Relaxed surfaces of PdTe4 (Pmna)

Miller indices refer to the conventional cell with roughly a = 7.4 Å, b = 7.2 Å, c = 5.5 Å. A slab's termination, or an adsorbate's site, needn't be the most stable one. Unless it was free, the lattice is the bulk crystal's, which may come from another functional.

A (010) slab with OH added as an adsorbate (HOPd8Te32), relaxed in RPBE with the first 20 atoms held:
42
Lattice="5.4518 7.3576 0 -5.4518 7.3576 0 0 0 25.4775" pbc="T T F"
Te 0.99 3.679 4.243
Te -3.716 7.358 4.243
Te 1.735 7.358 4.243
Te 0.99 11.036 4.243
Te -1.363 1.839 4.856
Te -1.363 5.518 4.856
Te 4.089 5.518 4.856
Te -1.363 9.197 4.856
Pd 0 0 6.365
Pd -2.726 3.679 6.365
Pd 2.726 3.679 6.365
Pd 0 7.358 6.365
Te 1.363 1.839 7.874
Te -4.089 5.518 7.874
Te 1.363 5.518 7.874
Te 1.363 9.197 7.874
Te -0.99 3.679 8.488
Te -1.736 7.358 8.488
Te 3.716 7.358 8.488
Te -0.99 11.036 8.488
Te 1.007 3.695 14.449
Te 1.689 7.383 14.449
Te -3.744 7.309 14.517
Te 0.992 11.115 14.53
Te 4.076 9.213 14.913
Te -1.378 9.215 15.046
Te -1.355 5.505 15.082
Te 4.051 5.563 15.074
Pd -2.682 3.641 16.586
Pd 2.718 3.704 16.563
Pd -0.025 7.372 16.568
Pd 5.386 7.43 16.576
Te 1.354 5.54 18.048
Te -4.093 5.555 17.968
Te 1.316 1.889 18.055
Te 1.375 9.19 18.068
Te -0.965 3.669 18.722
Te -1.735 7.372 18.676
Te 3.672 7.413 18.71
Te -1.015 11.018 18.68
O -4.034 5.67 20.016
H 0.55 12.708 20.337

A (010) slab with OH added as an adsorbate (HOPd8Te32), relaxed in RPBE with the first 20 atoms held:
42
Lattice="5.4518 7.3576 0 -5.4518 7.3576 0 0 0 25.4775" pbc="T T F"
Te 0.99 3.679 4.243
Te -3.716 7.358 4.243
Te 1.735 7.358 4.243
Te 0.99 11.036 4.243
Te -1.363 1.839 4.856
Te -1.363 5.518 4.856
Te 4.089 5.518 4.856
Te -1.363 9.197 4.856
Pd 0 0 6.365
Pd -2.726 3.679 6.365
Pd 2.726 3.679 6.365
Pd 0 7.358 6.365
Te 1.363 1.839 7.874
Te -4.089 5.518 7.874
Te 1.363 5.518 7.874
Te 1.363 9.197 7.874
Te -0.99 3.679 8.488
Te -1.736 7.358 8.488
Te 3.716 7.358 8.488
Te -0.99 11.036 8.488
Te 0.9 3.679 14.385
Te -3.802 7.345 14.407
Te 1.649 7.37 14.407
Te 0.899 11.036 14.465
Te -1.403 5.51 14.99
Te 4.048 9.205 14.99
Te 3.951 5.523 15.066
Te -1.501 9.192 15.066
Pd 5.396 7.349 16.523
Pd -0.056 7.366 16.523
Pd 2.703 11.036 16.516
Pd 2.54 3.679 16.579
Te -3.876 5.674 18.04
Te 1.576 9.041 18.04
Te 1.153 1.869 18.085
Te 1.153 5.489 18.085
Te -1.057 11.036 18.516
Te 3.712 7.191 18.635
Te -1.74 7.524 18.635
Te -1.098 3.679 18.713
O -1.939 11.036 20.354
H -1.213 11.036 21.007
